Relaxed point defects in K4SrU3O12 (Im-3m)

Each is one defect in a periodic cell, named by the atoms that it adds and removes. Nearby atoms may have rearranged, and its site needn't be the most stable one. Unless it was free, the lattice is the bulk crystal's, which may come from another functional.

One O vacancy (K16O47Sr4U12, charge +2), loosely relaxed in r2SCAN:
79
Lattice="-8.7023 -8.7023 0 -8.7023 0 -8.7023 0 -8.7023 -8.7023" pbc="T T T"
O -13.047 -13.051 -15.481
K -15.227 -15.096 -15.356
K -10.912 -10.903 -15.257
O -8.623 -8.696 -14.964
O -13.167 -15.497 -13.057
U -17.391 -13.052 -13.054
O -15.474 -13.055 -13.053
Sr -13.044 -13.047 -13.053
O -10.611 -13.017 -13.055
O -8.597 -10.779 -13.065
O -13.064 -10.628 -13.053
U -8.766 -8.704 -13.052
O -10.868 -8.701 -13.04
O -8.584 -6.632 -13.047
O -8.586 -8.717 -11.145
O -4.47 -8.701 -10.979
K -10.836 -15.201 -10.853
O -8.695 -13.04 -10.895
K -15.229 -10.871 -10.886
O -13.058 -8.702 -10.874
O -8.696 -4.361 -10.896
K -10.914 -10.903 -10.849
K -10.918 -6.504 -10.85
K -6.525 -6.399 -10.753
K -6.528 -11.004 -10.745
O -13.05 -13.055 -10.626
O -2.443 -8.698 -8.753
O -8.71 -14.978 -8.709
U -13.048 -13.055 -8.703
O -10.877 -13.054 -8.702
U -8.706 -13.054 -8.703
O -6.526 -13.054 -8.703
O -8.701 -11.131 -8.697
O -13.06 -10.863 -8.691
O -4.356 -10.863 -8.716
O -14.985 -8.708 -8.69
U -13.067 -8.703 -8.703
O -11.145 -8.7 -8.667
Sr -8.71 -8.703 -8.695
O -6.282 -8.708 -8.702
U -4.364 -8.703 -8.701
O -13.06 -6.544 -8.688
O -4.357 -6.543 -8.713
O -8.71 -6.276 -8.707
U -13.048 -4.352 -8.702
O -10.877 -4.353 -8.704
U -8.706 -4.352 -8.704
O -6.526 -4.352 -8.703
O -8.702 -2.429 -8.701
O -4.346 -4.351 -6.779
K -6.525 -2.309 -6.657
K -10.841 -10.907 -6.551
K -10.84 -6.5 -6.552
K -2.213 -6.505 -6.556
O -8.695 -13.071 -6.51
K -6.526 -10.87 -6.518
O -4.338 -8.704 -6.53
K -6.525 -6.535 -6.519
O -8.697 -4.344 -6.513
O -13.157 -8.705 -6.425
O -8.702 -8.701 -6.277
O -8.709 -10.88 -4.353
U -8.685 -8.703 -4.352
O -6.526 -8.705 -4.359
U -4.369 -8.704 -4.351
O -4.357 -6.778 -4.351
U -8.689 -4.354 -4.353
Sr -4.343 -4.36 -4.351
O -1.908 -4.398 -4.352
O -6.771 -4.34 -4.355
U -12.991 -8.704 -4.35
O -10.889 -8.692 -4.344
O -8.703 -6.524 -4.35
O -4.45 -1.91 -4.348
O -8.688 -8.703 -2.427
K -6.526 -6.535 -2.183
K -2.137 -2.206 -2.151
O -4.348 -4.357 -1.924
Sr -0.009 -0.001 -0.009

One O vacancy (K32O95Sr8U24, charge +1, atomic moments summing to 0.8 μB), loosely relaxed in r2SCAN:
159
Lattice="8.7023 8.7023 -8.7023 8.7023 8.7023 8.7023 8.7023 -8.7023 -8.7023" pbc="T T T"
O 13.068 -1.93 -13.054
U 13.068 -0.002 -13.056
O 15.255 -0.002 -13.086
O 13.069 1.927 -13.054
O 17.422 2.173 -13.058
O 17.397 0 -11.129
K 10.888 -2.157 -10.883
O 13.071 -0.001 -10.881
K 10.888 2.153 -10.882
K 15.243 2.174 -10.881
O 17.406 4.353 -10.876
O 13.053 4.361 -10.632
O 8.807 -6.301 -8.702
U 8.723 -4.358 -8.703
U 13.048 -4.352 -8.7
O 10.896 -4.306 -8.702
O 13.076 -2.18 -8.703
Sr 8.713 -0.002 -8.703
O 11.138 0 -8.702
U 13.07 -0.001 -8.703
O 14.996 -0.002 -8.704
O 13.08 2.178 -8.703
O 17.389 2.428 -8.703
O 10.896 4.293 -8.704
O 19.59 4.344 -8.702
U 8.722 4.355 -8.703
U 13.048 4.351 -8.705
O 15.207 4.412 -8.705
U 17.409 4.355 -8.703
O 8.816 6.297 -8.703
O 17.427 6.278 -8.704
O 21.774 6.53 -8.702
O 12.863 6.597 -8.716
O 15.039 8.695 -8.707
O 13.052 4.365 -6.778
O 12.872 8.716 -6.597
K 6.548 -6.523 -6.523
O 8.719 -4.355 -6.529
K 6.541 -2.179 -6.527
K 10.888 -2.156 -6.523
O 13.072 0 -6.524
K 6.541 2.175 -6.526
K 10.888 2.154 -6.524
K 15.243 2.175 -6.527
O 8.72 4.354 -6.528
O 17.406 4.354 -6.53
K 6.547 6.52 -6.521
K 15.262 6.534 -6.536
K 19.604 6.529 -6.531
O 21.777 8.701 -6.531
K 10.887 -6.423 -6.424
K 10.891 6.427 -6.429
O 8.687 -0.001 -6.274
O 17.394 -0.001 -6.278
O 8.806 8.7 -6.3
O 17.425 8.702 -6.279
Sr 4.365 -4.357 -4.357
O 6.783 -4.352 -4.352
O 13.069 -1.928 -4.352
O 10.887 0 -4.357
O 13.069 1.928 -4.352
O 6.783 4.349 -4.35
Sr 4.365 4.352 -4.354
O 15.485 4.351 -4.353
U 17.413 4.354 -4.356
O 19.344 4.356 -4.358
O 8.719 6.527 -4.355
O 17.405 6.528 -4.356
O 13.052 6.776 -4.366
U 8.722 8.701 -4.358
U 13.048 8.704 -4.352
O 15.207 8.703 -4.41
U 17.409 8.701 -4.357
O 13.053 10.631 -4.362
O 17.406 10.875 -4.355
U 8.711 -4.349 -4.349
O 10.642 -4.345 -4.345
O 8.704 -2.174 -4.348
O 4.349 -1.93 -4.341
O 6.504 -0.003 -4.291
U 8.707 -0.001 -4.346
U 13.068 0 -4.35
O 15.255 -0.001 -4.318
O 4.349 1.924 -4.336
O 8.703 2.172 -4.348
O 17.422 2.174 -4.349
U 8.711 4.346 -4.348
O 10.641 4.344 -4.346
Sr 13.068 4.348 -4.35
O 10.896 8.702 -4.304
O 19.59 8.701 -4.348
O 8.724 -0.001 -2.424
O 17.39 8.702 -2.43
K 19.592 2.272 -2.275
K 6.568 -2.176 -2.176
K 10.903 -2.173 -2.173
O 13.072 -0.001 -2.173
K 6.559 2.165 -2.167
K 10.902 2.171 -2.173
K 15.249 2.179 -2.182
O 8.703 4.346 -2.173
O 17.422 4.345 -2.175
K 6.541 6.524 -2.178
K 10.889 6.521 -2.156
K 15.243 6.524 -2.178
O 13.076 8.702 -2.18
K 10.889 10.881 -2.155
K 15.243 10.879 -2.176
O 17.421 13.055 -2.175
O 4.162 -0.014 -2.105
O 4.35 4.335 -1.925
O 13.07 4.35 -1.929
O 13.07 13.053 -1.928
U 4.362 -0.002 -0.001
Sr 8.722 -0.001 -0.001
O 11.152 0 0
U 13.081 -0.001 -0.001
O 15.027 -0.004 -0.003
Sr 17.377 -0.002 -0.001
O 4.174 2.104 0.014
O 13.075 2.171 -0.001
O 8.722 2.422 0
O 6.506 4.293 0.001
U 8.707 4.345 0
U 13.069 4.348 -0.001
O 15.255 4.318 -0.001
O 10.888 4.353 -0.001
O 8.689 6.273 -0.001
O 17.398 6.275 -0.001
O 13.072 6.523 -0.001
Sr 8.713 8.701 -0.001
O 11.139 8.702 0
U 13.07 8.701 0
O 14.996 8.7 -0.001
O 13.073 10.88 0
O 17.391 11.126 0
U 13.069 13.055 0
O 15.256 13.09 0
O 4.35 4.341 1.929
O 13.069 4.35 1.927
O 13.069 13.052 1.929
K 6.566 2.174 2.174
K 10.903 2.171 2.171
O 8.704 4.347 2.172
K 6.541 6.525 2.177
K 10.888 6.522 2.154
O 13.078 8.701 2.179
K 10.888 10.88 2.154
U 8.711 4.347 4.347
O 10.641 4.344 4.343
O 10.895 8.701 4.298
Sr 4.365 4.355 4.356
O 6.783 4.35 4.351
O 8.718 6.527 4.354
U 8.722 8.701 4.355
U 13.047 8.699 4.352
O 8.809 8.703 6.297
K 10.885 6.424 6.424
K 6.546 6.521 6.52

One O vacancy (K16O47Sr4U12, charge +2), loosely relaxed in HSE06:
79
Lattice="-8.7023 -8.7023 0 -8.7023 0 -8.7023 0 -8.7023 -8.7023" pbc="T T T"
O -13.049 -13.073 -15.507
K -10.898 -10.895 -15.211
K -15.249 -15.114 -15.115
O -8.63 -8.704 -14.979
O -13.048 -15.506 -13.075
U -17.402 -13.053 -13.054
O -15.496 -13.051 -13.053
Sr -13.038 -13.053 -13.053
O -10.6 -13.057 -13.054
O -8.695 -10.867 -13.059
U -8.689 -8.702 -13.066
O -8.696 -6.537 -13.064
O -13.054 -10.6 -13.033
O -10.911 -8.702 -13.036
O -6.485 -8.702 -13.044
U -4.351 -8.702 -13.037
O -8.691 -8.7 -11.171
K -15.248 -10.991 -10.991
K -10.897 -15.212 -10.896
O -8.694 -13.064 -10.867
K -10.81 -10.884 -10.883
K -6.527 -10.862 -10.862
O -4.347 -8.701 -10.875
K -10.813 -6.521 -10.883
K -6.528 -6.543 -10.862
O -8.695 -4.345 -10.868
O -13.209 -8.7 -10.714
O -13.051 -13.032 -10.601
O -8.628 -14.979 -8.701
U -8.688 -13.067 -8.703
O -10.91 -13.036 -8.703
O -6.482 -13.046 -8.703
U -4.349 -13.036 -8.703
O -8.687 -11.171 -8.704
O -4.35 -10.874 -8.703
O -13.215 -10.712 -8.701
U -13.024 -8.703 -8.702
O -11.05 -8.713 -8.708
Sr -8.686 -8.702 -8.703
O -6.259 -8.7 -8.701
U -4.357 -8.702 -8.702
O -2.438 -8.703 -8.704
Sr -0.135 -8.705 -8.704
O -13.186 -6.69 -8.702
O -4.34 -6.53 -8.703
O -8.705 -6.235 -8.702
O -10.908 -4.356 -8.702
O -6.484 -4.374 -8.702
U -4.351 -4.368 -8.703
U -8.688 -4.339 -8.703
O -8.616 -2.425 -8.703
O -4.348 -4.33 -6.805
O -13.197 -8.701 -6.691
O -8.694 -13.06 -6.538
K -10.812 -10.883 -6.522
K -6.527 -10.861 -6.543
O -4.342 -8.702 -6.53
K -10.814 -6.522 -6.522
K -6.528 -6.543 -6.543
K -2.194 -6.51 -6.51
O -8.696 -4.343 -6.538
K -6.546 -2.289 -6.414
O -8.698 -8.703 -6.236
O -10.91 -8.702 -4.362
O -6.485 -8.702 -4.368
U -4.351 -8.702 -4.368
U -8.699 -4.352 -4.352
Sr -4.335 -4.351 -4.352
O -1.898 -4.354 -4.353
O -6.794 -4.349 -4.351
O -4.351 -1.898 -4.371
O -8.695 -10.867 -4.343
U -8.689 -8.702 -4.34
O -4.347 -6.804 -4.329
O -8.696 -6.538 -4.345
O -8.624 -8.701 -2.427
K -6.546 -6.413 -2.29
K -2.196 -2.193 -2.194
O -4.347 -4.373 -1.898

One O vacancy (K16O47Sr4U12, charge +1, atomic moments summing to 0.8 μB), loosely relaxed in HSE06:
79
Lattice="-8.7023 -8.7023 0 -8.7023 0 -8.7023 0 -8.7023 -8.7023" pbc="T T T"
O -13.048 -13.063 -15.501
K -10.884 -10.885 -15.221
K -15.223 -15.135 -15.136
O -8.634 -8.706 -14.976
O -13.047 -15.5 -13.064
U -17.399 -13.053 -13.054
O -15.49 -13.051 -13.053
Sr -13.036 -13.053 -13.053
O -10.601 -13.056 -13.053
O -8.695 -10.873 -13.052
U -8.688 -8.702 -13.059
O -8.694 -6.531 -13.062
O -13.053 -10.606 -13.043
O -10.888 -8.702 -13.034
O -6.505 -8.703 -13.017
U -4.35 -8.702 -13.05
O -8.693 -8.697 -11.158
K -15.223 -10.971 -10.972
K -10.884 -15.223 -10.887
O -8.694 -13.062 -10.873
K -10.835 -10.873 -10.872
K -6.514 -10.863 -10.864
O -4.329 -8.701 -10.876
K -10.836 -6.532 -10.87
K -6.514 -6.541 -10.865
O -8.693 -4.349 -10.873
O -13.211 -8.702 -10.804
O -13.05 -13.042 -10.606
O -8.633 -14.975 -8.699
U -8.687 -13.057 -8.702
O -10.888 -13.032 -8.702
O -6.503 -13.019 -8.704
U -4.35 -13.049 -8.703
O -8.689 -11.157 -8.707
O -4.333 -10.875 -8.702
O -13.215 -10.804 -8.701
U -12.985 -8.703 -8.703
O -11.033 -8.708 -8.709
Sr -8.664 -8.702 -8.703
O -6.233 -8.696 -8.699
U -4.329 -8.702 -8.703
O -2.409 -8.708 -8.706
Sr -0.067 -8.704 -8.704
O -13.193 -6.599 -8.701
O -4.314 -6.529 -8.702
O -8.714 -6.248 -8.7
O -10.887 -4.351 -8.702
O -6.504 -4.404 -8.702
U -4.35 -4.356 -8.703
U -8.688 -4.348 -8.702
O -8.612 -2.43 -8.705
O -4.346 -4.341 -6.799
O -13.201 -8.702 -6.6
O -8.693 -13.054 -6.532
K -10.834 -10.872 -6.531
K -6.515 -10.863 -6.541
O -4.319 -8.702 -6.529
K -10.836 -6.534 -6.535
K -6.515 -6.541 -6.54
K -2.181 -6.52 -6.519
O -8.694 -4.343 -6.531
K -6.52 -2.268 -6.433
O -8.704 -8.706 -6.25
O -10.888 -8.702 -4.363
O -6.505 -8.701 -4.397
U -4.352 -8.702 -4.355
O -8.694 -6.532 -4.35
U -8.697 -4.352 -4.352
Sr -4.333 -4.351 -4.351
O -1.898 -4.355 -4.352
O -6.788 -4.347 -4.35
O -4.35 -1.904 -4.361
O -8.694 -10.873 -4.344
U -8.689 -8.702 -4.349
O -4.344 -6.799 -4.34
O -8.624 -8.699 -2.43
K -6.521 -6.433 -2.27
K -2.184 -2.183 -2.185
O -4.345 -4.362 -1.904

F in place of one O atom (FK16O47Sr4U12, atomic moments summing to 1 μB), loosely relaxed in r2SCAN:
80
Lattice="-8.7023 -8.7023 0 -8.7023 0 -8.7023 0 -8.7023 -8.7023" pbc="T T T"
O -13.06 -13.063 -15.474
K -15.227 -15.21 -15.2
K -10.896 -10.9 -15.218
O -8.708 -8.707 -14.988
O -13.049 -15.482 -13.052
O -15.476 -13.064 -13.052
Sr -13.053 -13.062 -13.053
O -10.634 -13.059 -13.053
O -8.696 -10.885 -13.061
O -13.063 -10.642 -13.06
O -10.885 -8.716 -13.053
U -8.702 -8.711 -13.059
O -6.522 -8.705 -13.066
O -8.709 -6.537 -13.054
U -8.705 -4.36 -13.053
U -13.055 -8.711 -13.044
O -8.676 -8.716 -11.136
K -10.898 -15.226 -10.894
O -8.701 -13.067 -10.877
K -15.231 -10.903 -10.898
K -10.869 -10.875 -10.868
K -6.528 -10.886 -10.88
O -13.065 -8.714 -10.868
O -4.36 -8.708 -10.881
K -10.866 -6.555 -10.862
K -6.529 -6.535 -10.879
O -8.703 -4.357 -10.876
O -13.053 -13.066 -10.634
O -8.629 -14.997 -8.703
O -10.88 -13.139 -8.701
U -8.701 -13.067 -8.703
U -13.05 -13.05 -8.703
O -6.525 -12.999 -8.703
O -8.747 -11.144 -8.702
O -12.94 -10.876 -8.705
O -4.299 -10.891 -8.704
F -15.194 -8.928 -8.712
O -6.287 -8.778 -8.707
U -12.966 -8.708 -8.703
Sr -8.683 -8.71 -8.703
U -4.371 -8.711 -8.703
Sr -0.102 -8.707 -8.703
O -10.992 -8.56 -8.695
O -2.451 -8.641 -8.698
O -13.2 -6.554 -8.701
O -4.431 -6.531 -8.701
O -8.586 -6.272 -8.704
O -10.891 -4.457 -8.701
U -13.06 -4.375 -8.702
U -8.703 -4.354 -8.703
O -6.517 -4.249 -8.705
O -8.807 -2.43 -8.702
O -4.35 -4.36 -6.772
O -8.702 -13.066 -6.528
K -10.869 -10.873 -6.539
K -6.528 -10.887 -6.525
O -13.078 -8.715 -6.538
O -4.368 -8.71 -6.524
K -10.866 -6.554 -6.543
K -6.528 -6.535 -6.527
K -2.195 -6.523 -6.511
O -8.702 -4.356 -6.53
K -6.527 -2.199 -6.509
O -8.667 -8.719 -6.27
O -10.885 -8.716 -4.365
O -4.346 -6.78 -4.354
O -8.708 -6.537 -4.354
U -8.705 -4.359 -4.352
O -6.773 -4.362 -4.352
Sr -4.35 -4.359 -4.352
O -1.931 -4.357 -4.354
U -4.354 -0.009 -4.362
O -8.697 -10.885 -4.344
U -8.702 -8.711 -4.348
O -6.522 -8.707 -4.328
O -4.362 -1.94 -4.345
O -8.719 -8.705 -2.419
K -6.524 -6.511 -2.203
K -2.194 -2.197 -2.188
O -4.359 -4.363 -1.931

F in place of one O atom (FK16O47Sr4U12, charge -1, atomic moments summing to 1.9 μB), loosely relaxed in r2SCAN:
80
Lattice="-8.7023 -8.7023 0 -8.7023 0 -8.7023 0 -8.7023 -8.7023" pbc="T T T"
O -13.051 -13.051 -15.469
K -15.229 -15.206 -15.209
K -10.886 -10.892 -15.214
O -8.713 -8.707 -14.996
O -13.048 -15.47 -13.052
O -15.462 -13.051 -13.053
Sr -13.047 -13.054 -13.054
O -10.638 -13.058 -13.054
O -8.697 -10.878 -13.055
O -13.056 -10.638 -13.056
U -8.697 -8.702 -13.059
O -6.51 -8.703 -13.075
O -8.697 -6.53 -13.06
U -8.701 -4.352 -13.054
U -13.052 -8.703 -13.044
O -10.888 -8.704 -13.043
O -8.663 -8.701 -11.128
K -10.885 -15.214 -10.894
O -8.695 -13.059 -10.876
K -15.227 -10.897 -10.898
K -10.856 -10.862 -10.86
K -6.527 -10.882 -10.881
O -13.074 -8.703 -10.866
O -4.363 -8.701 -10.883
K -10.858 -6.545 -10.859
K -6.527 -6.525 -10.88
O -8.697 -4.351 -10.874
O -13.053 -13.057 -10.639
O -8.706 -14.995 -8.703
U -8.696 -13.06 -8.703
O -6.511 -13.071 -8.703
U -13.05 -13.044 -8.703
O -10.884 -13.048 -8.703
O -8.664 -11.13 -8.703
O -13.073 -10.867 -8.702
O -4.36 -10.883 -8.702
F -15.195 -8.7 -8.699
U -12.963 -8.703 -8.703
O -10.982 -8.706 -8.707
Sr -8.672 -8.703 -8.703
O -6.286 -8.705 -8.699
U -4.366 -8.704 -8.703
O -2.442 -8.7 -8.707
Sr -0.105 -8.704 -8.702
O -13.061 -6.538 -8.702
O -4.358 -6.523 -8.703
O -8.675 -6.276 -8.7
U -13.051 -4.361 -8.702
O -10.885 -4.354 -8.701
U -8.697 -4.347 -8.703
O -6.513 -4.339 -8.703
O -8.699 -2.412 -8.705
O -4.349 -4.354 -6.766
O -8.696 -13.057 -6.531
K -10.857 -10.86 -6.545
K -6.526 -10.88 -6.525
O -13.062 -8.703 -6.539
O -4.355 -8.703 -6.522
K -10.856 -6.545 -6.544
K -6.527 -6.525 -6.523
K -2.185 -6.513 -6.513
O -8.697 -4.346 -6.529
K -6.525 -2.2 -6.507
O -8.672 -8.704 -6.276
U -13.05 -8.703 -4.361
O -10.885 -8.702 -4.355
O -4.347 -6.768 -4.353
U -8.7 -4.353 -4.351
Sr -4.345 -4.352 -4.35
O -1.937 -4.354 -4.353
O -6.76 -4.348 -4.352
O -8.697 -10.874 -4.347
U -8.697 -8.702 -4.346
O -6.512 -8.703 -4.338
O -8.696 -6.531 -4.35
O -4.352 -1.936 -4.348
O -8.701 -8.701 -2.411
K -6.529 -6.506 -2.197
K -2.185 -2.19 -2.19
O -4.35 -4.35 -1.936

F in place of one O atom (FK16O47Sr4U12, charge +1), loosely relaxed in HSE06:
80
Lattice="-8.7023 -8.7023 0 -8.7023 0 -8.7023 0 -8.7023 -8.7023" pbc="T T T"
O -13.06 -13.087 -15.503
K -15.254 -15.213 -15.205
K -10.899 -10.899 -15.22
O -8.724 -8.707 -14.96
O -13.05 -15.511 -13.077
O -15.5 -13.065 -13.053
Sr -13.052 -13.061 -13.054
O -10.607 -13.062 -13.055
O -8.697 -10.881 -13.062
U -13.055 -8.71 -13.053
U -8.701 -8.711 -13.059
O -6.498 -8.707 -13.091
O -8.706 -6.542 -13.054
U -8.703 -4.36 -13.053
O -13.059 -10.613 -13.039
O -10.908 -8.714 -13.03
O -8.673 -8.717 -11.162
K -10.901 -15.224 -10.894
O -8.701 -13.067 -10.873
K -15.261 -10.9 -10.894
K -10.84 -10.891 -10.884
K -6.524 -10.888 -10.881
O -4.361 -8.707 -10.885
K -10.836 -6.538 -10.877
K -6.524 -6.534 -10.879
O -8.702 -4.356 -10.87
O -13.053 -8.716 -10.758
O -13.049 -13.042 -10.605
O -8.666 -14.971 -8.702
O -10.903 -13.098 -8.703
U -8.701 -13.069 -8.703
O -6.502 -13.041 -8.702
O -8.725 -11.169 -8.703
O -4.319 -10.895 -8.703
O -12.941 -10.767 -8.704
F -15.198 -8.897 -8.714
O -6.266 -8.753 -8.706
U -12.974 -8.71 -8.703
Sr -8.671 -8.71 -8.703
U -4.372 -8.71 -8.703
O -2.473 -8.669 -8.699
Sr -0.115 -8.707 -8.703
O -11.014 -8.58 -8.695
O -13.176 -6.664 -8.702
O -4.41 -6.526 -8.702
O -8.606 -6.247 -8.703
O -10.916 -4.456 -8.702
U -13.059 -4.365 -8.703
U -8.702 -4.355 -8.703
U -4.349 -4.357 -8.703
O -6.492 -4.247 -8.704
O -8.795 -2.458 -8.703
O -4.347 -4.338 -6.801
O -13.067 -8.718 -6.647
O -8.702 -13.066 -6.532
K -10.839 -10.89 -6.523
K -6.524 -10.888 -6.525
O -4.368 -8.708 -6.521
K -10.836 -6.537 -6.528
K -6.524 -6.534 -6.526
K -2.198 -6.522 -6.511
O -8.702 -4.356 -6.536
K -6.558 -2.198 -6.512
O -8.666 -8.719 -6.244
O -10.909 -8.714 -4.385
O -8.706 -6.542 -4.354
U -8.702 -4.36 -4.353
O -6.797 -4.362 -4.352
Sr -4.35 -4.359 -4.352
O -1.906 -4.36 -4.352
O -4.358 -1.91 -4.366
U -4.353 -0.008 -4.353
O -8.697 -10.881 -4.342
U -8.702 -8.711 -4.347
O -6.498 -8.709 -4.306
O -4.348 -6.809 -4.329
O -8.73 -8.705 -2.446
K -6.552 -6.512 -2.199
K -2.197 -2.196 -2.186
O -4.358 -4.385 -1.902

F in place of one O atom (FK16O47Sr4U12, atomic moments summing to 1 μB), loosely relaxed in HSE06:
80
Lattice="-8.7023 -8.7023 0 -8.7023 0 -8.7023 0 -8.7023 -8.7023" pbc="T T T"
O -13.06 -13.068 -15.494
K -15.231 -15.214 -15.205
K -10.901 -10.902 -15.217
O -8.712 -8.707 -14.969
O -13.048 -15.502 -13.057
O -15.496 -13.064 -13.052
Sr -13.051 -13.062 -13.054
O -10.61 -13.059 -13.053
O -8.695 -10.887 -13.061
O -13.064 -10.622 -13.054
U -8.701 -8.71 -13.061
O -6.524 -8.704 -13.07
O -8.708 -6.534 -13.055
U -8.703 -4.359 -13.053
O -10.883 -8.717 -13.048
O -8.677 -8.716 -11.157
K -10.903 -15.225 -10.895
O -8.701 -13.066 -10.88
K -15.235 -10.898 -10.894
K -10.864 -10.876 -10.869
K -6.522 -10.887 -10.881
O -13.064 -8.712 -10.87
O -4.359 -8.709 -10.879
K -10.86 -6.554 -10.863
K -6.523 -6.533 -10.88
O -8.703 -4.356 -10.878
O -13.053 -13.061 -10.614
O -8.633 -14.979 -8.703
O -10.879 -13.138 -8.702
U -8.7 -13.07 -8.703
O -6.527 -12.999 -8.703
O -8.748 -11.165 -8.703
O -12.941 -10.879 -8.704
O -4.294 -10.889 -8.704
F -15.191 -8.922 -8.712
O -6.265 -8.781 -8.707
U -12.965 -8.708 -8.703
Sr -8.675 -8.71 -8.703
U -4.369 -8.711 -8.703
Sr -0.113 -8.708 -8.703
O -11.004 -8.566 -8.695
O -2.468 -8.639 -8.698
O -13.198 -6.551 -8.701
O -4.435 -6.534 -8.701
O -8.587 -6.252 -8.703
O -10.891 -4.463 -8.702
U -8.702 -4.355 -8.703
U -4.35 -4.362 -8.703
O -6.52 -4.244 -8.704
O -8.81 -2.451 -8.703
O -4.35 -4.355 -6.791
O -8.701 -13.066 -6.526
K -10.863 -10.876 -6.537
K -6.523 -10.887 -6.525
O -13.077 -8.715 -6.536
O -4.367 -8.71 -6.527
K -10.861 -6.553 -6.542
K -6.523 -6.534 -6.526
K -2.201 -6.522 -6.511
O -8.702 -4.356 -6.528
K -6.532 -2.194 -6.512
O -8.668 -8.718 -6.248
O -10.884 -8.717 -4.369
U -4.354 -8.71 -4.355
O -8.708 -6.534 -4.353
U -8.702 -4.359 -4.353
O -6.793 -4.362 -4.352
Sr -4.349 -4.359 -4.352
O -1.909 -4.357 -4.353
O -4.362 -1.92 -4.35
O -8.696 -10.887 -4.343
U -8.701 -8.711 -4.345
O -6.524 -8.705 -4.325
O -4.346 -6.799 -4.349
U -4.355 -0.008 -4.348
O -8.721 -8.704 -2.438
K -6.529 -6.512 -2.199
K -2.199 -2.198 -2.189
O -4.358 -4.368 -1.911
U -4.36 -4.361 0

Ba in place of one K atom (BaK15O48Sr4U12, atomic moments summing to 1 μB), loosely relaxed in r2SCAN:
80
Lattice="-8.7023 -8.7023 0 -8.7023 0 -8.7023 0 -8.7023 -8.7023" pbc="T T T"
O -13.101 -13.111 -15.455
Ba -15.224 -15.232 -15.24
K -10.875 -10.88 -15.234
O -8.652 -8.663 -15.018
O -13.098 -15.449 -13.128
O -15.444 -13.115 -13.137
O -10.62 -13.059 -13.052
U -17.395 -13.05 -13.055
O -8.689 -10.884 -13.065
O -13.054 -10.625 -13.058
O -10.878 -8.694 -13.072
U -8.704 -8.709 -13.068
O -6.525 -8.647 -13.12
O -8.651 -6.527 -13.129
Sr -13.022 -13.027 -13.032
O -8.692 -8.691 -11.131
K -10.878 -15.231 -10.886
O -8.679 -13.096 -10.886
K -15.227 -10.879 -10.883
K -10.864 -10.87 -10.876
K -6.522 -10.881 -10.884
O -13.082 -8.689 -10.887
O -4.368 -8.676 -10.883
K -10.878 -6.528 -10.881
K -6.526 -6.532 -10.863
O -8.664 -4.373 -10.885
O -13.069 -13.069 -10.63
O -10.879 -13.083 -8.715
U -8.704 -13.063 -8.715
O -6.521 -13.1 -8.651
O -8.703 -11.126 -8.729
O -13.073 -10.882 -8.709
O -4.355 -10.876 -8.691
U -13.059 -8.709 -8.714
O -11.122 -8.705 -8.72
Sr -8.707 -8.712 -8.717
O -6.287 -8.71 -8.699
U -4.358 -8.701 -8.706
O -2.428 -8.694 -8.717
O -13.097 -6.529 -8.657
O -4.36 -6.53 -8.693
O -8.705 -6.294 -8.7
O -10.877 -4.359 -8.695
U -8.696 -4.363 -8.705
O -6.52 -4.364 -8.686
U -4.351 -4.357 -8.699
U -13.046 -4.348 -8.701
O -8.69 -2.43 -8.717
O -8.633 -15.013 -8.628
O -15.007 -8.645 -8.641
O -4.332 -4.346 -6.77
O -8.664 -13.084 -6.535
K -10.873 -10.879 -6.535
K -6.528 -10.863 -6.538
O -13.088 -8.664 -6.534
O -4.346 -8.7 -6.532
K -10.859 -6.532 -6.538
K -6.524 -6.53 -6.533
K -2.192 -6.526 -6.529
O -8.7 -4.352 -6.53
K -6.521 -2.196 -6.528
O -8.709 -8.715 -6.297
O -8.675 -10.878 -4.356
U -13.046 -8.698 -4.353
O -10.871 -8.69 -4.357
U -8.697 -8.703 -4.368
O -6.525 -8.697 -4.375
U -4.351 -8.694 -4.361
O -4.349 -6.765 -4.363
O -8.694 -6.53 -4.376
U -8.689 -4.357 -4.36
O -6.76 -4.354 -4.366
O -1.927 -4.354 -4.345
Sr -4.34 -4.345 -4.349
O -4.359 -1.932 -4.349
O -8.687 -8.692 -2.437
K -6.519 -6.524 -2.202
K -2.182 -2.186 -2.187
O -4.355 -4.355 -1.934
Sr -0.025 -0.029 -0.035
